Relaxed structures: Pm-3m LaPb3(100) on Fd-3m C(100)

1 cell of LaPb3(100) on 4 of C(100), with [001] along [011]; the film is strained by +2.3% and +2.3% in the plane and −2.9% along its normal. The learned potential PET-MAD placed the film on the substrate, for up to three pairs of terminations. DFT then relaxed up to 6 Å on each side of the interface, with the rest of the substrate held and the rest of the film rigid, and the same atoms of each slab alone.

The interface (64 C, 8 H, 3 La and 9 Pb atoms), relaxed in r2SCAN+rVV10:
84
Lattice="5.0329 0 0 0 5.0329 0 0 0 43.2" pbc="T T F"
H 2.271 1.26 7.368
H 4.787 1.26 7.368
H 2.271 3.776 7.368
H 4.787 3.776 7.368
H 1.155 1.256 8.133
H 3.671 1.256 8.133
H 1.155 3.772 8.133
H 3.671 3.772 8.133
C 0.148 1.259 8.386
C 2.665 1.259 8.386
C 0.148 3.776 8.386
C 2.665 3.776 8.386
C 2.511 0.001 9.22
C 5.028 0.001 9.22
C 2.511 2.517 9.22
C 5.028 2.517 9.22
C 1.256 0 10.12
C 3.773 0 10.12
C 1.256 2.517 10.12
C 3.773 2.517 10.12
C 1.259 1.258 11.003
C 3.775 1.258 11.003
C 1.259 3.775 11.003
C 3.775 3.775 11.003
C 0 1.258 11.891
C 2.516 1.258 11.891
C 0 3.774 11.891
C 2.516 3.774 11.891
C 0 0 12.777
C 2.517 0 12.777
C 0 2.517 12.777
C 2.517 2.517 12.777
C 1.258 0 13.666
C 3.775 0 13.666
C 1.258 2.517 13.666
C 3.775 2.517 13.666
C 1.258 1.258 14.556
C 3.775 1.258 14.556
C 1.258 3.775 14.556
C 3.775 3.775 14.556
C 0 1.258 15.446
C 2.517 1.258 15.446
C 0 3.775 15.446
C 2.517 3.775 15.446
C 0 0 16.335
C 2.517 0 16.335
C 0 2.517 16.335
C 2.517 2.517 16.335
C 1.258 0 17.225
C 3.775 0 17.225
C 1.258 2.517 17.225
C 3.775 2.517 17.225
C 1.266 1.261 18.115
C 3.766 1.261 18.114
C 1.266 3.772 18.114
C 3.766 3.772 18.115
C 5.032 1.261 18.957
C 0 3.772 18.957
C 2.516 1.262 19.058
C 2.515 3.777 19.057
C 5.031 0 19.791
C 0.001 2.517 19.817
C 2.515 0.003 19.977
C 2.517 2.52 19.992
C 1.162 0 20.788
C 3.866 0 20.788
C 1.182 2.517 20.818
C 3.853 2.518 20.816
C 0.83 1.241 21.607
C 4.198 1.24 21.606
C 0.832 3.793 21.608
C 4.2 3.794 21.606
Pb 2.489 0.001 23.348
La 4.995 2.517 23.676
Pb 0.046 0.002 26.128
Pb 2.457 2.518 26.083
Pb 2.44 0.003 28.526
La 4.957 2.519 28.526
Pb 4.957 0.003 30.916
Pb 2.44 2.519 30.916
La 4.951 2.515 33.205
Pb 2.44 5.029 33.654
Pb 4.964 0.006 35.864
Pb 2.432 2.506 35.87

The strained slab of Pm-3m LaPb3(100) alone (3 La and 9 Pb atoms), relaxed in r2SCAN+rVV10:
12
Lattice="5.0329 0 0 0 5.0329 0 0 0 25.6" pbc="T T F"
Pb 2.154 0.006 6.67
La 4.671 2.524 6.96
Pb 4.676 0.007 9.131
Pb 2.157 2.524 9.13
Pb 2.157 0.004 11.522
La 4.674 2.521 11.522
Pb 4.674 0.004 13.912
Pb 2.157 2.521 13.912
La 4.668 2.517 16.201
Pb 2.157 5.031 16.649
Pb 4.681 0.007 18.86
Pb 2.149 2.508 18.866

The interface (64 C, 8 H, 3 La and 9 Pb atoms), relaxed in r2SCAN+rVV10:
84
Lattice="5.0329 0 0 0 5.0329 0 0 0 43.2" pbc="T T F"
H 2.271 1.26 7.466
H 4.787 1.26 7.466
H 2.271 3.776 7.466
H 4.787 3.776 7.466
H 1.155 1.256 8.231
H 3.671 1.256 8.231
H 1.155 3.772 8.231
H 3.671 3.772 8.231
C 0.148 1.259 8.483
C 2.665 1.259 8.483
C 0.148 3.776 8.483
C 2.665 3.776 8.483
C 2.511 0.001 9.318
C 5.028 0.001 9.318
C 2.511 2.517 9.318
C 5.028 2.517 9.318
C 1.256 0 10.217
C 3.773 0 10.217
C 1.256 2.517 10.217
C 3.773 2.517 10.217
C 1.259 1.258 11.1
C 3.775 1.258 11.1
C 1.259 3.775 11.1
C 3.775 3.775 11.1
C 0 1.258 11.988
C 2.516 1.258 11.988
C 0 3.774 11.988
C 2.516 3.774 11.988
C 0 0 12.874
C 2.517 0 12.874
C 0 2.517 12.874
C 2.517 2.517 12.874
C 1.258 0 13.764
C 3.775 0 13.764
C 1.258 2.517 13.764
C 3.775 2.517 13.764
C 1.258 1.258 14.653
C 3.775 1.258 14.653
C 1.258 3.775 14.653
C 3.775 3.775 14.653
C 0 1.258 15.543
C 2.517 1.258 15.543
C 0 3.775 15.543
C 2.517 3.775 15.543
C 0 0 16.433
C 2.517 0 16.433
C 0 2.517 16.433
C 2.517 2.517 16.433
C 1.258 0 17.323
C 3.775 0 17.323
C 1.258 2.517 17.323
C 3.775 2.517 17.323
C 1.245 1.258 18.212
C 3.785 1.258 18.211
C 1.244 3.775 18.21
C 3.785 3.775 18.208
C 2.515 1.259 19.048
C 2.516 3.773 19.042
C 5.031 1.261 19.163
C 5.03 3.776 19.163
C 2.513 2.526 19.889
C 2.52 5.022 19.887
C 0.001 0.002 20.096
C 5.031 2.519 20.1
C 1.347 2.529 20.907
C 3.682 2.531 20.904
C 1.349 5.017 20.901
C 3.688 5.02 20.903
C 1.765 1.255 21.612
C 3.266 1.258 21.611
C 1.688 3.775 21.734
C 3.341 3.776 21.731
Pb 5.031 3.775 23.545
Pb 2.513 1.257 23.93
La 5.029 1.254 26.2
Pb 2.513 3.771 26.317
Pb 2.512 1.255 28.584
Pb 5.029 3.771 28.584
La 5.029 1.255 30.974
Pb 2.512 3.771 30.974
Pb 2.512 1.264 33.357
Pb 5.029 3.774 33.357
La 5.027 1.256 35.534
Pb 2.511 3.767 35.786

The strained slab of Pm-3m LaPb3(100) alone (3 La and 9 Pb atoms), relaxed in r2SCAN+rVV10:
12
Lattice="5.0329 0 0 0 5.0329 0 0 0 25.6" pbc="T T F"
Pb 2.5 1.254 6.816
Pb 5.017 3.774 6.816
Pb 2.501 3.773 9.084
La 5.017 1.257 9.394
Pb 2.501 1.257 11.674
Pb 5.017 3.773 11.674
La 5.017 1.257 14.063
Pb 2.501 3.773 14.063
Pb 2.5 1.266 16.447
Pb 5.017 3.775 16.447
La 5.016 1.257 18.624
Pb 2.499 3.769 18.876
